Relaxed structures: P-3m1 SrMg2As2(0001) on I4/mmm XeF2(110)

6 cells of SrMg2As2(0001) on 5 of XeF2(110), with [11-20] along [1-11]; the film is strained by +3.7% and −2.1% in the plane and −0.2% along its normal. The learned potential PET-MAD placed the film on the substrate, for up to three pairs of terminations. DFT then relaxed up to 6 Å on each side of the interface, with the rest of the substrate held and the rest of the film rigid, and the same atoms of each slab alone.

The interface (36 As, 70 F, 36 Mg, 18 Sr and 35 Xe atoms), relaxed in r2SCAN+rVV10:
195
Lattice="4.5612 0 0 0.296 22.4037 0 0 0 56" pbc="T T F"
Xe 4.557 0.002 7.306
F 2.995 1.295 7.293
F 0.703 3.189 7.266
Xe 3.704 4.483 7.306
F 2.142 5.776 7.293
F 4.412 7.67 7.266
Xe 2.851 8.963 7.306
F 1.289 10.257 7.293
F 3.558 12.151 7.266
Xe 1.998 13.444 7.306
F 0.436 14.737 7.293
F 2.706 16.631 7.266
Xe 1.145 17.925 7.306
F 4.144 19.218 7.293
F 1.852 21.112 7.266
F 3.415 0.946 10.295
Xe 1.848 2.237 10.309
F 0.286 3.535 10.288
F 2.562 5.427 10.295
Xe 0.995 6.718 10.309
F 3.994 8.016 10.288
F 1.709 9.908 10.295
Xe 4.703 11.199 10.309
F 3.141 12.497 10.288
F 0.856 14.388 10.295
Xe 3.85 15.68 10.309
F 2.288 16.978 10.288
F 4.564 18.869 10.295
Xe 2.997 20.16 10.309
F 1.435 21.458 10.288
Xe 0 0 13.281
F 3.003 1.289 13.281
F 0.705 3.191 13.281
Xe 3.708 4.481 13.281
F 2.15 5.77 13.281
F 4.413 7.672 13.281
Xe 2.855 8.961 13.281
F 1.297 10.251 13.281
F 3.56 12.153 13.281
Xe 2.002 13.442 13.281
F 0.444 14.732 13.281
F 2.707 16.634 13.281
Xe 1.149 17.923 13.281
F 4.152 19.212 13.281
F 1.854 21.114 13.281
F 3.412 0.951 16.189
Xe 1.854 2.24 16.189
F 0.296 3.53 16.189
F 2.559 5.432 16.189
Xe 1.001 6.721 16.189
F 4.004 8.011 16.189
F 1.706 9.912 16.189
Xe 0.148 11.202 16.189
F 3.151 12.491 16.189
F 0.853 14.393 16.189
Xe 3.856 15.683 16.189
F 2.298 16.972 16.189
F 4.561 18.874 16.189
Xe 3.003 20.163 16.189
F 1.445 21.453 16.189
Xe 0 0 19.098
F 3.003 1.289 19.098
F 0.705 3.191 19.098
Xe 3.708 4.481 19.098
F 2.15 5.77 19.098
F 4.413 7.672 19.098
Xe 2.855 8.961 19.098
F 1.297 10.251 19.098
F 3.56 12.153 19.098
Xe 2.002 13.442 19.098
F 0.444 14.732 19.098
F 2.707 16.634 19.098
Xe 1.149 17.923 19.098
F 4.152 19.212 19.098
F 1.854 21.114 19.098
F 1.69 9.962 21.939
F 4.6 18.885 21.88
F 3.455 1.035 21.992
Xe 1.889 2.296 21.995
F 0.321 3.558 21.998
Xe 4.693 11.237 21.953
F 3.124 12.492 21.975
F 4.038 8.01 22.1
Xe 3.89 15.731 22.104
F 2.347 17.017 22.058
Xe 3.066 20.156 22.106
Xe 1.043 6.756 22.213
F 0.88 14.443 22.151
F 2.6 5.481 22.332
F 1.532 21.447 22.365
F 4.011 13.568 24.474
F 3.435 22.009 24.592
F 1.232 3.862 24.662
F 0.568 9.692 24.926
Xe 2.845 9.515 24.994
Xe 0.797 18.406 25.23
Xe 1.009 13.101 25.549
Xe 1.598 0.242 25.611
Xe 4.205 4.51 25.709
F 4.464 15.496 26.71
F 4.53 1.09 26.775
F 0.208 7.575 26.787
F 2.662 12.46 26.785
F 2.479 5.043 26.906
F 3.045 20.411 26.912
Mg 0.234 8.327 28.422
Mg 0.229 15.925 28.426
Mg 2.634 19.684 28.512
Mg 0.024 0.961 28.702
Mg 2.612 12.186 28.686
Mg 2.402 4.772 28.803
As 2.514 9.613 29.512
As 2.543 17.141 29.545
As 2.34 2.176 29.578
As 0.317 13.365 29.641
As 0.408 20.869 29.711
As 0.147 5.876 29.752
Sr 0.241 10.816 31.44
Sr 0.3 18.304 31.446
Sr 0.102 3.353 31.513
Sr 2.45 7.163 31.508
Sr 2.571 14.617 31.461
Sr 2.673 22.059 31.508
As 0.097 0.897 33.476
As 2.422 4.635 33.474
As 0.194 8.372 33.476
As 2.53 12.103 33.459
As 0.296 15.841 33.469
As 2.621 19.571 33.47
Mg 2.384 2.102 34.251
Mg 0.153 5.836 34.251
Mg 2.483 9.57 34.251
Mg 0.252 13.304 34.251
Mg 2.582 17.038 34.251
Mg 0.35 20.772 34.251
Mg 0.095 0.903 36.146
Mg 2.425 4.637 36.146
Mg 0.194 8.371 36.146
Mg 2.524 12.105 36.146
Mg 0.293 15.839 36.146
Mg 2.623 19.573 36.146
As 2.386 2.117 36.951
As 0.155 5.851 36.951
As 2.484 9.585 36.951
As 0.253 13.319 36.951
As 2.583 17.053 36.951
As 0.352 20.787 36.951
Sr 0.124 3.368 38.885
Sr 2.454 7.102 38.885
Sr 0.223 10.836 38.885
Sr 2.553 14.57 38.885
Sr 0.322 18.304 38.885
Sr 2.652 22.038 38.885
As 0.093 0.888 40.819
As 2.423 4.622 40.819
As 0.191 8.356 40.819
As 2.522 12.09 40.819
As 0.29 15.824 40.819
As 2.62 19.558 40.819
Mg 2.384 2.102 41.623
Mg 0.153 5.836 41.623
Mg 2.483 9.57 41.623
Mg 0.252 13.304 41.623
Mg 2.582 17.038 41.623
Mg 0.35 20.772 41.623
Mg 0.095 0.903 43.518
Mg 2.425 4.637 43.518
Mg 0.194 8.371 43.518
Mg 2.524 12.105 43.518
Mg 0.293 15.839 43.518
Mg 2.623 19.573 43.518
As 2.386 2.117 44.324
As 0.155 5.851 44.324
As 2.484 9.585 44.324
As 0.253 13.319 44.324
As 2.583 17.053 44.324
As 0.352 20.787 44.324
Sr 0.123 3.356 46.234
Sr 2.453 7.09 46.234
Sr 0.222 10.824 46.234
Sr 2.552 14.558 46.234
Sr 0.32 18.292 46.234
Sr 2.65 22.026 46.234
As 0.094 0.889 48.238
As 2.424 4.623 48.238
As 0.192 8.357 48.238
As 2.522 12.091 48.238
As 0.291 15.825 48.238
As 2.621 19.559 48.238
Mg 2.383 2.101 48.813
Mg 0.152 5.835 48.813
Mg 2.482 9.569 48.813
Mg 0.251 13.303 48.813
Mg 2.58 17.037 48.813
Mg 0.349 20.771 48.813

The strained slab of P-3m1 SrMg2As2(0001) alone (36 As, 36 Mg and 18 Sr atoms), relaxed in r2SCAN+rVV10:
90
Lattice="4.5612 0 0 0.296 22.4037 0 0 0 33.6" pbc="T T F"
Mg 0.122 0.945 6.871
Mg 2.452 4.68 6.87
Mg 0.221 8.413 6.871
Mg 2.551 12.15 6.873
Mg 0.319 15.882 6.871
Mg 2.65 19.615 6.871
As 2.413 2.155 7.448
As 0.181 5.891 7.447
As 2.512 9.624 7.446
As 2.61 17.091 7.448
As 0.378 20.825 7.448
As 0.281 13.357 7.451
Sr 0.16 3.423 9.451
Sr 2.489 7.157 9.452
Sr 0.257 10.892 9.45
Sr 2.588 14.624 9.453
Sr 0.358 18.358 9.451
Sr 2.686 22.091 9.452
As 0.129 0.927 11.361
As 2.459 4.661 11.361
As 0.227 8.395 11.361
As 2.557 12.128 11.36
As 0.326 15.863 11.361
As 2.656 19.596 11.361
Mg 2.42 2.138 12.168
Mg 0.188 5.872 12.168
Mg 2.518 9.606 12.168
Mg 0.287 13.34 12.168
Mg 2.617 17.074 12.168
Mg 0.386 20.808 12.168
Mg 0.131 0.939 14.063
Mg 2.461 4.673 14.063
Mg 0.229 8.407 14.063
Mg 2.559 12.141 14.063
Mg 0.328 15.875 14.063
Mg 2.658 19.609 14.063
As 2.421 2.153 14.869
As 0.19 5.887 14.869
As 2.519 9.621 14.869
As 0.288 13.355 14.869
As 2.618 17.089 14.869
As 0.387 20.823 14.869
Sr 0.159 3.404 16.802
Sr 2.489 7.138 16.802
Sr 0.258 10.872 16.802
Sr 2.588 14.606 16.802
Sr 0.357 18.34 16.802
Sr 2.687 22.074 16.802
As 0.128 0.924 18.736
As 2.458 4.658 18.736
As 0.227 8.392 18.736
As 2.557 12.126 18.736
As 0.325 15.86 18.736
As 2.655 19.594 18.736
Mg 2.42 2.138 19.54
Mg 0.188 5.872 19.54
Mg 2.518 9.606 19.54
Mg 0.287 13.34 19.54
Mg 2.617 17.074 19.54
Mg 0.386 20.808 19.54
Mg 0.131 0.939 21.435
Mg 2.461 4.673 21.435
Mg 0.229 8.407 21.435
Mg 2.559 12.141 21.435
Mg 0.328 15.875 21.435
Mg 2.658 19.609 21.435
As 2.421 2.153 22.241
As 0.19 5.887 22.241
As 2.519 9.621 22.241
As 0.288 13.355 22.241
As 2.618 17.089 22.241
As 0.387 20.823 22.241
Sr 0.158 3.392 24.151
Sr 2.488 7.126 24.151
Sr 0.257 10.86 24.151
Sr 2.587 14.594 24.151
Sr 0.355 18.328 24.151
Sr 2.685 22.062 24.151
As 0.129 0.926 26.155
As 2.459 4.66 26.155
As 0.227 8.393 26.155
As 2.557 12.127 26.155
As 0.326 15.861 26.155
As 2.656 19.595 26.155
Mg 2.418 2.138 26.73
Mg 0.187 5.871 26.73
Mg 2.517 9.605 26.73
Mg 0.286 13.339 26.73
Mg 2.616 17.073 26.73
Mg 0.384 20.807 26.73
